Relaxed structures from a DFT study of Ni on Al's site in GaAl7N8 (Cm)

They can include metastable forms and reference structures, such as a clean host or a free molecule. Learned potentials proposed many of the starting structures, and made any amorphous part.

A periodic cell (Al27Ga4N32Ni, charge -1, atomic moments summing to 1.8 μB), relaxed in r2SCAN:
64
Lattice="-5.0094 -6.2314 -5.3961 5.0094 -6.2314 5.3961 -5.0098 -6.2314 5.3975" pbc="T T T"
Al -5.007 -7.78 -2.692
N -4.383 -9.342 -1.836
Al -2.484 -9.348 -1.812
Ni -2.493 -6.264 -1.783
N -4.524 -6.231 -1.798
Al -2.484 -3.126 -1.804
N -6.912 -12.462 0.002
Al -5.006 -12.46 0.004
N -1.955 -12.459 -0.002
Ga -0.002 -12.46 0.001
N -6.968 -9.336 -0.008
Ga -5.017 -9.341 0
N -1.903 -9.338 0.002
Al -4.999 -6.226 -0.004
Ga -0.016 -6.224 0.007
N -1.9 -3.112 0.006
N -1.931 -6.215 0.136
Al -7.51 -10.905 0.915
N -4.389 -10.933 0.914
Al -2.5 -10.896 0.9
N 0.611 -10.871 0.918
N -4.398 -7.757 0.929
Al -2.502 -7.784 0.923
N 0.618 -7.822 0.928
Al -2.503 -4.66 0.924
N 0.623 -4.631 0.93
N 0.609 -1.587 0.917
N -6.871 -14.122 2.622
Al -5.013 -14.022 2.692
N -1.91 -14.029 2.693
Al -5.018 -10.904 2.699
N -1.908 -10.893 2.69
Al 0.007 -10.912 2.706
N -6.878 -10.829 2.651
Al -5.01 -7.787 2.705
N -1.895 -7.8 2.723
Al 0.003 -7.794 2.704
N -1.896 -4.655 2.725
Al 0.002 -4.664 2.704
N -4.416 -15.581 3.602
Al -2.516 -15.57 3.596
N -4.384 -12.463 3.56
Al -2.476 -12.461 3.596
Al -2.515 -9.354 3.591
N -4.414 -9.342 3.6
N 0.627 -9.347 3.559
N -4.38 -6.23 3.56
Al -2.482 -6.228 3.598
N 0.588 -6.229 3.596
Al 2.493 -6.233 3.596
Al -5.004 -15.572 5.401
N -1.909 -12.462 5.41
N -1.957 -9.358 5.379
Al -5.004 -9.348 5.4
Ga -0.007 -9.347 5.394
Al -2.501 -14.015 6.308
Al -2.498 -10.907 6.305
N 0.61 -10.929 6.328
Al -2.502 -7.793 6.298
N 0.623 -7.755 6.306
Al 2.51 -7.791 6.297
N -1.897 -14.005 8.105
N -1.897 -10.926 8.103
Al 0 -10.904 8.102

A periodic cell (Al27Ga4N32Ni, charge +1, atomic moments summing to 1.7 μB), relaxed in r2SCAN:
64
Lattice="-5.0094 -6.2314 -5.3961 5.0094 -6.2314 5.3961 -5.0098 -6.2314 5.3975" pbc="T T T"
Al -4.988 -7.826 -2.709
N -4.386 -9.357 -1.831
Al -2.498 -9.368 -1.782
N -4.406 -6.23 -1.784
Ni -2.509 -6.23 -1.799
Al -5 -12.461 0.001
Ga -5.018 -9.351 0.005
N -1.901 -9.353 0.009
N -6.971 -9.346 0.001
N -1.986 -6.23 0.02
N -1.9 -3.107 0.009
Al -4.995 -6.23 0.05
Al -7.52 -10.915 0.882
N -4.396 -10.936 0.929
Al -2.495 -10.909 0.909
N 0.614 -10.873 0.916
N -4.4 -7.768 0.93
Al -2.518 -7.823 0.917
N 0.605 -7.811 0.917
Al -2.518 -4.637 0.917
N 0.605 -4.65 0.917
N 0.614 -1.588 0.916
N -6.919 -14.039 2.691
Al -4.991 -14.013 2.703
N -1.88 -14.015 2.711
N -6.919 -10.884 2.691
Al -4.991 -10.91 2.703
N -1.88 -10.907 2.711
Al 0.021 -10.866 2.687
Al -5.01 -7.787 2.709
N -1.9 -7.793 2.7
Al 0 -7.781 2.703
N -1.9 -4.667 2.699
Al 0 -4.68 2.703
N -4.42 -15.57 3.595
Al -2.508 -15.577 3.595
N -4.382 -12.462 3.559
Al -2.484 -12.461 3.601
N -4.42 -9.353 3.595
Al -2.507 -9.346 3.595
N 0.624 -9.334 3.565
Al 2.511 -9.323 3.615
N -4.385 -6.23 3.56
Al -2.49 -6.23 3.593
N 0.592 -6.23 3.597
Al 2.494 -6.23 3.593
Al -5.004 -15.574 5.398
Ga -4.999 -12.462 5.384
N -1.889 -12.462 5.397
Al -5.003 -9.349 5.397
N -1.961 -9.346 5.397
Ga -0.009 -9.341 5.401
N -1.899 -6.23 5.395
N 3.05 -6.23 5.394
Ga 5.001 -6.23 5.39
Al -2.499 -14.016 6.304
Al -2.499 -10.907 6.303
N 0.609 -10.924 6.326
Al -2.511 -7.776 6.278
N 0.613 -7.756 6.325
Al 2.515 -7.783 6.305
N -1.9 -14.015 8.097
N -1.9 -10.908 8.097
Al 0 -10.905 8.105

A periodic cell (Al27Ga4N32Ni, charge +3), relaxed in r2SCAN:
64
Lattice="-5.0094 -6.2314 -5.3961 5.0094 -6.2314 5.3961 -5.0098 -6.2314 5.3975" pbc="T T T"
Al -5.008 -7.838 -2.719
N -4.397 -9.349 -1.825
N -4.37 -6.222 -1.794
Ni -2.53 -6.223 -1.801
Al -2.525 -9.383 -1.743
N -1.969 -6.222 -0.078
N -6.913 -12.454 -0.004
Al -5.006 -12.453 0.001
N -1.971 -12.454 0.005
Ga -0.024 -12.453 -0.007
N -1.904 -9.351 0.017
N -6.977 -9.349 0.018
Ga -5.027 -9.346 0.011
Al 0.001 -9.339 0.003
N -1.904 -3.093 0.016
Al 0.001 -3.104 0.002
Al -7.544 -10.926 0.859
N -4.41 -10.928 0.938
Al -2.502 -10.906 0.92
N 0.607 -10.869 0.921
N -4.4 -7.76 0.927
Al -2.533 -7.847 0.92
N 0.597 -7.805 0.919
Al -2.534 -4.597 0.919
N 0.596 -4.638 0.919
N 0.605 -1.575 0.92
N -6.926 -13.959 2.747
Al -4.942 -13.998 2.722
N -1.885 -14.008 2.721
N -6.926 -10.948 2.746
Al -4.942 -10.909 2.722
N -1.885 -10.896 2.721
Al 0.001 -10.836 2.676
Al -5.009 -7.778 2.714
N -1.905 -7.775 2.688
Al -0.006 -7.766 2.704
N -1.905 -4.669 2.687
Al -0.006 -4.679 2.705
N -4.424 -15.563 3.603
Al -2.509 -15.577 3.6
N -4.359 -12.453 3.572
Al -2.467 -12.452 3.614
N -4.425 -9.343 3.601
Al -2.51 -9.329 3.602
N 0.613 -9.326 3.573
N -4.397 -6.221 3.564
Al -2.504 -6.221 3.588
N 0.589 -6.222 3.601
Al 2.483 -6.222 3.602
Al 2.485 -9.294 3.652
Ga -4.948 -12.454 5.387
N -1.89 -12.453 5.41
N -1.967 -9.325 5.416
Ga -0.018 -9.331 5.408
Al -0.001 -12.455 5.471
Al -2.505 -14.013 6.308
Al -2.506 -10.893 6.308
N 0.608 -10.918 6.324
Al 2.506 -7.77 6.316
Al -2.536 -7.749 6.256
N 0.597 -7.747 6.334
N -1.903 -14.023 8.101
N -1.903 -10.884 8.1
Al 0 -10.895 8.11

A periodic cell (Al27Ga4N32Ni, charge -3), relaxed in r2SCAN:
64
Lattice="-5.0094 -6.2314 -5.3961 5.0094 -6.2314 5.3961 -5.0098 -6.2314 5.3975" pbc="T T T"
Ga -5.01 -6.239 -5.382
Al -4.893 -7.754 -2.659
Ni -2.847 -6.596 -2.037
Al -7.486 -9.354 -1.792
N -4.416 -9.403 -1.821
Al -2.509 -9.256 -1.787
Al -2.483 -3.163 -1.8
N -4.76 -6.166 -1.732
N -1.95 -12.463 0.009
N -6.977 -9.357 0.012
Ga -5.035 -9.363 0.013
N -1.895 -9.358 0.017
Ga -0.052 -6.242 -0.034
N -1.905 -3.133 0.008
Al -0.005 -3.145 -0.004
N -1.93 -6.234 0.105
N -4.383 -10.954 0.917
Al -2.504 -10.897 0.908
N 0.596 -10.873 0.923
Al -2.513 -7.772 0.865
N 0.613 -7.835 0.932
Al -2.505 -4.704 0.891
N 0.612 -4.65 0.929
N 0.573 -1.622 0.882
Al -7.517 -10.957 0.979
N -4.418 -7.774 0.953
N -6.7 -14.214 2.599
N -1.873 -14.055 2.697
Al -4.919 -14.024 2.704
Al -5.026 -10.936 2.712
N -1.924 -10.863 2.686
Al -0.005 -10.89 2.715
N -6.839 -10.794 2.651
Al -5.023 -7.808 2.725
N -1.91 -7.807 2.709
Al -0.014 -7.8 2.698
N -1.904 -4.678 2.713
Al -0.014 -4.691 2.697
N -4.363 -15.6 3.626
N -4.302 -12.465 3.566
Al -2.369 -12.464 3.618
N -4.411 -9.357 3.607
Al -2.523 -9.345 3.606
N 0.622 -9.333 3.568
N -4.39 -6.236 3.565
Al -2.49 -6.24 3.591
N 0.585 -6.247 3.595
Al 2.489 -6.226 3.607
Al -5.001 -15.579 5.401
Al -0.013 -12.456 5.444
N -1.971 -9.342 5.399
Ga -0.022 -9.344 5.41
N -1.892 -6.237 5.379
Al 0.006 -6.244 5.404
N -1.934 -12.465 5.479
Al -2.512 -14.035 6.333
Al -2.513 -10.892 6.337
N 0.671 -7.76 6.293
Al 2.549 -7.809 6.311
N 0.602 -10.924 6.358
Al -2.527 -7.734 6.395
N -1.909 -14.004 8.134
N -1.911 -10.912 8.138
Al -0.012 -10.89 8.128

A periodic cell (Al27Ga4N32Ni, charge -2, atomic moments summing to 1 μB), relaxed in r2SCAN:
64
Lattice="-5.0094 -6.2314 -5.3961 5.0094 -6.2314 5.3961 -5.0098 -6.2314 5.3975" pbc="T T T"
Ga -5.008 -6.235 -5.385
Al -5.005 -7.787 -2.674
N -4.399 -9.364 -1.832
Al -2.495 -9.299 -1.79
N -4.63 -6.235 -1.78
Al -2.48 -3.158 -1.806
Ni -2.618 -6.495 -1.697
Ga -5.025 -9.352 0.007
N -1.891 -9.366 0.017
Al 0.009 -9.353 0.011
N -6.973 -9.341 -0.007
Al -5.008 -6.24 0.009
Ga -0.025 -6.231 -0.002
N -1.9 -3.115 0.011
Al 0.005 -3.126 0.009
N -1.914 -6.212 0.167
Al -7.501 -10.917 0.942
N -4.386 -10.947 0.914
Al -2.502 -10.907 0.907
N 0.614 -10.881 0.926
N -4.415 -7.771 0.948
Al -2.512 -7.783 0.876
N 0.619 -7.834 0.933
Al -2.506 -4.671 0.915
N 0.622 -4.637 0.937
N 0.61 -1.597 0.926
N -6.826 -14.175 2.577
N -6.855 -10.802 2.637
Al -5.003 -14.026 2.692
N -1.919 -14.047 2.692
Al -5.036 -10.921 2.706
N -1.913 -10.896 2.691
Al 0.009 -10.921 2.716
Al -5.02 -7.803 2.719
N -1.905 -7.812 2.711
Al -0.008 -7.805 2.702
N -1.902 -4.662 2.726
Al -0.007 -4.677 2.705
N -4.408 -15.589 3.611
Al -2.515 -15.581 3.601
N -4.362 -12.473 3.563
Al -2.448 -12.469 3.608
N -4.412 -9.352 3.612
Al -2.52 -9.36 3.585
N 0.624 -9.352 3.562
N -4.387 -6.237 3.565
Al -2.488 -6.24 3.587
N 0.582 -6.24 3.597
Al 2.489 -6.234 3.602
N -1.924 -12.469 5.439
N -1.96 -9.372 5.372
Ga -0.011 -9.356 5.395
N -1.903 -6.236 5.387
Al 0 -6.238 5.402
N 3.057 -6.237 5.401
Al -2.504 -14.027 6.326
Al -2.503 -10.908 6.325
N 0.601 -10.936 6.339
Al -2.497 -7.797 6.297
N 0.632 -7.763 6.3
Al 2.513 -7.8 6.3
N -1.906 -14.006 8.124
N -1.909 -10.922 8.125
Al -0.014 -10.904 8.114

A periodic cell (Al27Ga4N32Ni, atomic moments summing to 2.6 μB), relaxed in r2SCAN:
64
Lattice="-5.0094 -6.2314 -5.3961 5.0094 -6.2314 5.3961 -5.0098 -6.2314 5.3975" pbc="T T T"
Al -5.009 -7.8 -2.697
Al -2.492 -9.354 -1.792
N -4.385 -9.348 -1.834
N -4.477 -6.23 -1.798
Ni -2.52 -6.23 -1.805
Al -2.492 -3.105 -1.792
N -6.911 -12.461 0.003
Al -5.003 -12.462 0.004
N -6.966 -9.343 -0.001
Ga -5.016 -9.346 0.002
N -1.9 -9.348 0.006
Al -5.004 -6.23 0.016
N -1.942 -6.23 0.043
N -1.9 -3.112 0.006
Al -7.517 -10.908 0.898
N -4.394 -10.935 0.922
Al -2.501 -10.902 0.905
N 0.612 -10.874 0.922
N -4.396 -7.76 0.926
Al -2.506 -7.802 0.911
N 0.616 -7.82 0.924
Al -2.506 -4.658 0.911
N 0.616 -4.641 0.924
N 0.612 -1.587 0.922
N -6.892 -14.057 2.679
Al -4.997 -14.016 2.704
N -1.901 -14.026 2.7
N -6.892 -10.865 2.679
Al -4.997 -10.907 2.704
N -1.901 -10.897 2.7
Al 0 -10.892 2.699
Al -5.006 -7.787 2.705
N -1.897 -7.793 2.706
Al 0.003 -7.788 2.702
N -1.897 -4.666 2.706
Al 0.003 -4.672 2.702
N -4.415 -15.578 3.6
Al -2.512 -15.576 3.595
N -4.378 -12.462 3.56
Al -2.48 -12.462 3.599
N -4.415 -9.345 3.6
Al -2.512 -9.346 3.595
N 0.625 -9.343 3.562
N -4.383 -6.23 3.561
Al -2.487 -6.23 3.595
N 0.591 -6.23 3.598
Al 2.495 -6.23 3.595
Al -5.002 -15.576 5.401
Ga -5.005 -12.462 5.394
N -1.902 -12.462 5.406
Al -5.002 -9.347 5.401
N -1.957 -9.349 5.395
Ga -0.006 -9.346 5.398
N 3.052 -6.23 5.396
Ga 5.004 -6.231 5.396
Al -2.501 -14.016 6.305
Al -2.501 -10.907 6.305
N 0.613 -10.932 6.322
Al -2.507 -7.784 6.294
N 0.615 -7.757 6.318
Al 2.508 -7.79 6.301
N -1.896 -14.011 8.101
N -1.896 -10.911 8.101
Al 0.003 -10.905 8.101

A periodic cell (Al27Ga4N32Ni, charge +2, atomic moments summing to 0.9 μB), relaxed in r2SCAN:
64
Lattice="-5.0094 -6.2314 -5.3961 5.0094 -6.2314 5.3961 -5.0098 -6.2314 5.3975" pbc="T T T"
Al -5.002 -7.83 -2.718
N -4.394 -9.352 -1.831
Al -2.518 -9.365 -1.76
N -4.382 -6.229 -1.778
Ni -2.512 -6.228 -1.784
N -6.977 -9.351 0.009
Ga -5.025 -9.35 0.006
N -1.906 -9.347 0.012
Al -0.001 -9.341 0
N -1.998 -6.23 -0.006
N -1.907 -3.112 0.012
Al -0.001 -3.118 -0.001
Al -5.002 -6.229 0.063
Al -7.538 -10.927 0.858
N -4.403 -10.936 0.927
Al -2.501 -10.909 0.908
N 0.605 -10.874 0.914
N -4.406 -7.768 0.932
Al -2.531 -7.834 0.93
N 0.596 -7.81 0.917
Al -2.532 -4.624 0.93
N 0.595 -4.649 0.917
N 0.604 -1.584 0.914
N -6.926 -13.973 2.695
Al -4.966 -14 2.704
N -1.886 -14.012 2.712
N -6.925 -10.946 2.694
Al -4.966 -10.92 2.703
N -1.885 -10.907 2.711
Al 0.008 -10.859 2.678
Al -5.013 -7.788 2.711
N -1.905 -7.791 2.7
Al -0.006 -7.778 2.703
N -1.906 -4.666 2.701
Al -0.007 -4.681 2.703
N -4.43 -15.563 3.595
Al -2.513 -15.574 3.597
N -4.374 -12.46 3.568
Al -2.48 -12.459 3.608
N -4.43 -9.357 3.595
Al -2.513 -9.345 3.597
N 0.616 -9.338 3.566
Al 2.492 -9.322 3.635
N -4.395 -6.228 3.557
Al -2.5 -6.229 3.586
N 0.589 -6.229 3.595
Al 2.483 -6.228 3.597
Ga -4.988 -12.461 5.387
N -1.89 -12.46 5.404
N -1.968 -9.338 5.405
Ga -0.016 -9.34 5.402
N -1.903 -6.229 5.383
Al 0.005 -6.229 5.391
N 3.042 -6.229 5.392
Ga 4.989 -6.229 5.384
Al -2.507 -14.017 6.302
Al -2.508 -10.903 6.302
N 0.603 -10.922 6.327
Al -2.529 -7.762 6.254
N 0.606 -7.754 6.323
Al 2.509 -7.78 6.304
N -1.905 -14.029 8.097
N -1.906 -10.89 8.097
Al -0.004 -10.9 8.107

A periodic cell (Al27Ga4N32Ni, charge -1, atomic moments summing to 1.8 μB), relaxed in r2SCAN:
64
Lattice="-5.0094 -6.2314 -5.3961 5.0094 -6.2314 5.3961 -5.0098 -6.2314 5.3975" pbc="T T T"
Al -5.008 -7.788 -2.698
N -4.377 -9.346 -1.848
Al -2.487 -9.343 -1.807
N -4.42 -6.232 -1.796
Al -2.51 -6.228 -1.786
Al -2.485 -3.116 -1.78
N -6.95 -9.268 -0.062
Ga -5.035 -9.348 -0.007
N -1.91 -9.343 -0.008
Al -5.003 -6.233 0.005
N -1.958 -6.244 0.022
Ga -0.007 -6.235 0
N -1.901 -3.101 0.028
N -4.403 -10.937 0.926
Al -2.498 -10.9 0.903
N 0.52 -10.874 0.92
N -4.396 -7.758 0.924
Al -2.506 -7.803 0.905
N 0.614 -7.82 0.92
Al -2.497 -4.669 0.906
N 0.61 -4.641 0.92
N 0.614 -1.584 0.921
Ni -7.482 -10.91 0.958
N -6.909 -14.011 2.7
Al -5.009 -14.015 2.7
N -1.895 -14.013 2.69
Al -5.007 -10.907 2.721
N -1.908 -10.901 2.709
Al 0.002 -10.902 2.694
Al -5.006 -7.789 2.701
N -1.896 -7.805 2.686
Al 0.001 -7.795 2.698
N -1.898 -4.668 2.697
Al -0.001 -4.67 2.701
N -6.864 -10.908 2.863
N -4.422 -15.576 3.587
Al -2.513 -15.575 3.589
N -4.373 -12.472 3.566
Al -2.482 -12.465 3.602
N -4.407 -9.336 3.604
Al -2.508 -9.344 3.597
N 0.625 -9.345 3.564
N -4.388 -6.231 3.551
Al -2.487 -6.236 3.593
N 0.6 -6.23 3.582
Al 2.498 -6.233 3.586
N -1.875 -6.316 5.331
Ga -5.009 -18.68 5.397
Al -4.998 -15.587 5.4
N -1.898 -12.45 5.406
N -1.956 -9.36 5.401
Al -5.005 -9.34 5.402
Ga -0.007 -9.344 5.398
Al -0.009 -6.234 5.389
N 3.039 -6.233 5.385
Al -2.502 -14.021 6.295
Al -2.506 -10.908 6.304
N 0.617 -10.935 6.318
Al -2.5 -7.777 6.291
N 0.615 -7.759 6.32
Al 2.506 -7.781 6.303
N -1.897 -14.02 8.098
N -1.897 -10.908 8.096
Al 0.004 -10.906 8.098

A periodic cell (Al27Ga4N32Ni, charge +1, atomic moments summing to 1.7 μB), relaxed in r2SCAN:
64
Lattice="-5.0094 -6.2314 -5.3961 5.0094 -6.2314 5.3961 -5.0098 -6.2314 5.3975" pbc="T T T"
Al -5.011 -7.793 -2.689
Al -2.483 -9.355 -1.798
N -4.389 -9.348 -1.829
Al -2.524 -6.262 -1.792
N -4.418 -6.236 -1.797
Al -4.982 -12.464 0.004
N -1.938 -12.452 0.006
Ga -5.001 -9.361 0.001
N -1.89 -9.351 0.007
N -7 -9.336 -0.015
Al -5.006 -6.233 0.006
N -1.96 -6.234 -0.001
Ga -0.007 -6.219 -0.002
N -1.899 -3.114 0.004
Ni -7.51 -10.902 0.907
N -4.393 -10.936 0.923
Al -2.499 -10.897 0.91
N 0.627 -10.845 0.928
N -4.406 -7.769 0.918
Al -2.499 -7.795 0.907
N 0.605 -7.804 0.928
Al -2.504 -4.672 0.899
N 0.614 -4.64 0.924
N 0.614 -1.587 0.926
N -6.907 -14.024 2.707
Al -5.007 -14.014 2.699
N -1.899 -14.027 2.705
N -6.926 -10.917 2.726
Al -4.991 -10.914 2.698
N -1.883 -10.9 2.697
Al 0.015 -10.896 2.746
Al -5.007 -7.791 2.702
N -1.904 -7.792 2.703
Al -0.004 -7.785 2.708
N -1.896 -4.67 2.694
Al 0.005 -4.672 2.7
N -4.422 -15.577 3.588
Al -2.53 -15.587 3.556
N -4.384 -12.461 3.559
Al -2.483 -12.465 3.597
N -4.423 -9.354 3.593
Al -2.509 -9.345 3.595
N 0.624 -9.335 3.567
Al 2.508 -9.324 3.608
N -4.383 -6.229 3.557
Al -2.492 -6.223 3.577
N 0.595 -6.229 3.603
Al 2.502 -6.226 3.592
Al -4.999 -15.533 5.379
N -1.902 -12.468 5.4
Al -5.003 -9.352 5.399
N -1.956 -9.347 5.396
Ga -0.004 -9.345 5.403
Ga -4.998 -6.255 5.381
N -1.891 -6.251 5.39
Al -2.525 -13.992 6.327
Al -2.506 -10.909 6.305
N 0.612 -10.937 6.317
Al -2.507 -7.802 6.321
N 0.621 -7.755 6.319
Al 2.516 -7.792 6.304
N -1.897 -14.015 8.103
N -1.9 -10.91 8.098
Al -0.003 -10.906 8.092

A periodic cell (Al27Ga4N32Ni, charge +1, atomic moments summing to 3.4 μB), relaxed in r2SCAN:
64
Lattice="-5.0094 -6.2314 -5.3961 5.0094 -6.2314 5.3961 -5.0098 -6.2314 5.3975" pbc="T T T"
Al -5.016 -7.788 -2.692
Al -2.493 -9.351 -1.798
N -4.396 -9.346 -1.834
Al -2.526 -6.25 -1.794
N -4.421 -6.233 -1.799
Al -4.98 -12.459 0
N -1.951 -12.462 0.001
Ga -4.994 -9.35 0.001
N -6.983 -9.321 -0.007
N -1.905 -9.346 0.005
Al -5.005 -6.226 0.005
N -1.957 -6.237 0.001
N -1.899 -3.118 0.003
Ni -7.51 -10.907 0.91
N -4.392 -10.932 0.92
Al -2.496 -10.902 0.91
N 0.594 -10.875 0.922
N -4.406 -7.762 0.919
Al -2.504 -7.793 0.91
N 0.613 -7.824 0.926
Al -2.502 -4.671 0.903
N 0.617 -4.644 0.923
N 0.609 -1.586 0.926
N -6.909 -14.021 2.707
Al -5.005 -14.013 2.7
N -1.904 -14.023 2.703
N -6.888 -10.917 2.726
Al -4.978 -10.9 2.7
N -1.892 -10.899 2.703
Al 0.004 -10.897 2.73
Al -5.004 -7.789 2.703
N -1.899 -7.793 2.702
Al -0.001 -7.792 2.711
N -1.896 -4.671 2.698
Al 0.002 -4.676 2.7
N -4.419 -15.579 3.597
Al -2.52 -15.585 3.564
N -4.385 -12.461 3.561
Al -2.484 -12.46 3.6
N -4.413 -9.342 3.598
Al -2.508 -9.344 3.598
N 0.629 -9.343 3.564
Al 2.515 -9.329 3.605
N -4.379 -6.23 3.555
Al -2.49 -6.226 3.581
N 0.595 -6.231 3.594
Al 2.499 -6.225 3.595
Al -5.018 -15.559 5.382
Ga -5.014 -12.455 5.392
N -1.902 -12.46 5.401
Al -5.003 -9.352 5.396
N -1.955 -9.346 5.397
Ga -0.003 -9.346 5.401
Ga -5.016 -6.251 5.373
N -1.891 -6.261 5.397
Al -2.508 -13.989 6.327
Al -2.5 -10.905 6.304
N 0.614 -10.934 6.319
Al -2.513 -7.804 6.317
N 0.614 -7.755 6.32
Al 2.51 -7.794 6.301
N -1.894 -14.013 8.106
N -1.901 -10.905 8.1
Al -0.002 -10.909 8.094

A periodic cell (Al27Ga4N32Ni, charge +3), relaxed in r2SCAN:
64
Lattice="-5.0094 -6.2314 -5.3961 5.0094 -6.2314 5.3961 -5.0098 -6.2314 5.3975" pbc="T T T"
Al -5.025 -7.787 -2.679
Al -2.487 -9.351 -1.786
N -4.399 -9.339 -1.818
Al -2.545 -6.283 -1.791
N -4.424 -6.23 -1.795
N -6.929 -12.412 0.049
Al -4.94 -12.44 0.015
N -1.946 -12.447 0.02
Ga -4.955 -9.346 0.015
N -1.883 -9.339 0.021
N -1.959 -6.213 -0.014
Ga -0.01 -6.204 -0.002
N -1.908 -3.115 -0.008
Al -0.003 -3.122 0.002
N -6.983 -9.386 0.051
Ni -7.529 -10.901 0.908
N -4.373 -10.92 0.923
Al -2.484 -10.885 0.92
N 0.675 -10.867 0.922
N -4.404 -7.754 0.924
Al -2.497 -7.775 0.914
N 0.603 -7.798 0.933
Al -2.517 -4.661 0.899
N 0.612 -4.633 0.928
N 0.596 -1.584 0.933
N -6.927 -10.897 2.639
N -6.911 -14.02 2.715
Al -5.013 -14.007 2.703
N -1.913 -14.026 2.723
Al -4.944 -10.891 2.689
N -1.885 -10.891 2.707
Al -5.011 -7.778 2.704
N -1.91 -7.77 2.72
Al -0.012 -7.772 2.715
N -1.901 -4.659 2.697
Al -0.001 -4.662 2.702
Al 0 -10.894 2.776
Al -2.546 -15.593 3.549
N -4.422 -15.569 3.596
Al -2.495 -12.458 3.603
N -4.401 -12.447 3.558
N -4.432 -9.34 3.596
Al -2.517 -9.33 3.596
N 0.619 -9.329 3.563
Al 2.49 -9.275 3.612
N -4.394 -6.216 3.565
Al -2.519 -6.197 3.553
N 0.58 -6.217 3.612
Al 2.495 -6.207 3.603
Al -5.006 -15.506 5.368
N -1.907 -12.467 5.403
Al 0.002 -12.451 5.408
N -1.959 -9.321 5.396
Ga -0.008 -9.339 5.406
Ga -5.026 -6.282 5.367
Al -2.513 -10.897 6.316
N 0.602 -10.924 6.322
Al 2.507 -7.793 6.312
N 0.605 -7.746 6.321
Al -2.537 -13.961 6.361
Al -2.538 -7.818 6.359
N -1.899 -13.993 8.113
N -1.911 -10.898 8.106
Al -0.017 -10.894 8.095

A periodic cell (Al27Ga4N32Ni, charge -3), relaxed in r2SCAN:
64
Lattice="-5.0094 -6.2314 -5.3961 5.0094 -6.2314 5.3961 -5.0098 -6.2314 5.3975" pbc="T T T"
Al -5.011 -7.788 -2.702
N -4.376 -9.349 -1.863
Al -2.539 -6.167 -1.915
Al -2.502 -3.149 -1.887
Al -7.507 -9.344 -1.793
Al -2.492 -9.326 -1.817
N -4.465 -6.26 -1.758
N -6.933 -9.25 -0.076
Al -5.023 -12.436 -0.002
Ga -5.061 -9.37 0.002
N -1.919 -9.303 -0.035
N -1.981 -6.233 -0.027
N -1.911 -3.091 -0.009
N 0.324 -10.862 0.829
N -4.318 -10.926 0.908
Al -2.402 -10.889 0.898
N -4.394 -7.762 0.928
Al -2.514 -7.78 0.879
N 0.601 -7.796 0.907
Al -2.501 -4.66 0.865
N 0.601 -4.636 0.9
N 0.603 -1.595 0.911
Ni -7.814 -10.9 1.382
N -6.891 -14.018 2.698
Al -4.997 -13.993 2.693
N -1.887 -14.016 2.669
Al -4.901 -10.897 2.7
N -1.868 -10.89 2.729
Al 0.114 -10.899 2.652
Al -4.994 -7.791 2.697
N -1.889 -7.786 2.658
Al -0.002 -7.778 2.691
N -1.898 -4.661 2.665
Al -0.004 -4.661 2.683
N -6.671 -10.892 2.951
N -4.371 -6.228 3.526
N -4.41 -15.559 3.564
N -4.311 -12.48 3.564
Al -2.429 -12.462 3.608
N -4.345 -9.309 3.603
Al -2.458 -9.326 3.603
N 0.593 -9.306 3.597
Al -2.466 -6.22 3.606
N 0.608 -6.21 3.564
Al 2.498 -6.229 3.579
N -1.83 -6.342 5.297
Al -5.006 -15.554 5.366
Ga -5.04 -12.453 5.359
Al -0.009 -12.471 5.42
N -1.907 -12.447 5.432
Al -5.016 -9.338 5.371
N -1.968 -9.341 5.427
Ga -0.025 -9.315 5.413
Ga -5 -6.232 5.368
N 3.037 -6.248 5.362
Al -2.507 -14.07 6.299
Al -2.512 -10.899 6.301
N 0.611 -10.925 6.316
Al 2.508 -7.783 6.283
Al -2.505 -7.698 6.297
N 0.627 -7.738 6.325
N -1.882 -13.996 8.096
N -1.892 -10.898 8.095
Al 0.011 -10.896 8.098

A periodic cell (Al27Ga4N32Ni, charge -2, atomic moments summing to 1 μB), relaxed in r2SCAN:
64
Lattice="-5.0094 -6.2314 -5.3961 5.0094 -6.2314 5.3961 -5.0098 -6.2314 5.3975" pbc="T T T"
Al -5.002 -7.782 -2.71
N -4.369 -9.342 -1.865
Al -2.487 -3.129 -1.851
Al -2.483 -9.338 -1.815
N -4.42 -6.229 -1.797
Al -2.504 -6.231 -1.805
N -6.92 -9.214 -0.122
Al -5.03 -12.452 -0.004
Ga -5.035 -9.353 -0.015
N -1.915 -9.327 -0.021
Al -5.008 -6.234 0.004
N -1.962 -6.244 0.017
N -1.905 -3.093 0
N -4.374 -10.929 0.92
Al -2.468 -10.893 0.902
N 0.433 -10.858 0.914
N -4.391 -7.755 0.921
Al -2.506 -7.798 0.902
N 0.607 -7.803 0.915
Al -2.498 -4.661 0.883
N 0.607 -4.633 0.907
N 0.618 -1.582 0.91
Ni -7.589 -10.674 1.089
N -6.9 -14.018 2.696
Al -5.002 -14.008 2.693
N -1.885 -14.004 2.663
Al -4.993 -10.911 2.709
N -1.91 -10.896 2.723
Al 0.008 -10.891 2.688
Al -4.997 -7.78 2.698
N -1.894 -7.799 2.678
Al 0 -7.786 2.696
N -1.892 -4.664 2.673
Al 0.003 -4.664 2.69
N -6.817 -10.936 2.906
N -4.372 -6.223 3.543
N -4.416 -15.57 3.578
Al -2.505 -15.569 3.57
N -4.353 -12.476 3.563
Al -2.468 -12.469 3.605
N -4.394 -9.328 3.595
Al -2.499 -9.334 3.602
N 0.615 -9.334 3.57
Al -2.469 -6.221 3.616
N 0.609 -6.219 3.574
Al 2.504 -6.224 3.584
N -1.844 -6.344 5.32
Ga -4.99 -18.668 5.393
Al -4.997 -15.574 5.395
Ga -5.021 -12.46 5.384
N -1.9 -12.449 5.414
N -1.96 -9.358 5.409
Al -5.011 -9.331 5.384
Ga -0.011 -9.331 5.398
N 3.047 -6.227 5.374
Al -2.504 -14.058 6.303
Al -2.506 -10.907 6.3
N 0.616 -10.93 6.312
N 0.627 -7.752 6.32
Al 2.511 -7.774 6.281
Al -2.49 -7.745 6.282
N -1.88 -13.995 8.101
N -1.889 -10.902 8.091
Al 0.012 -10.902 8.095
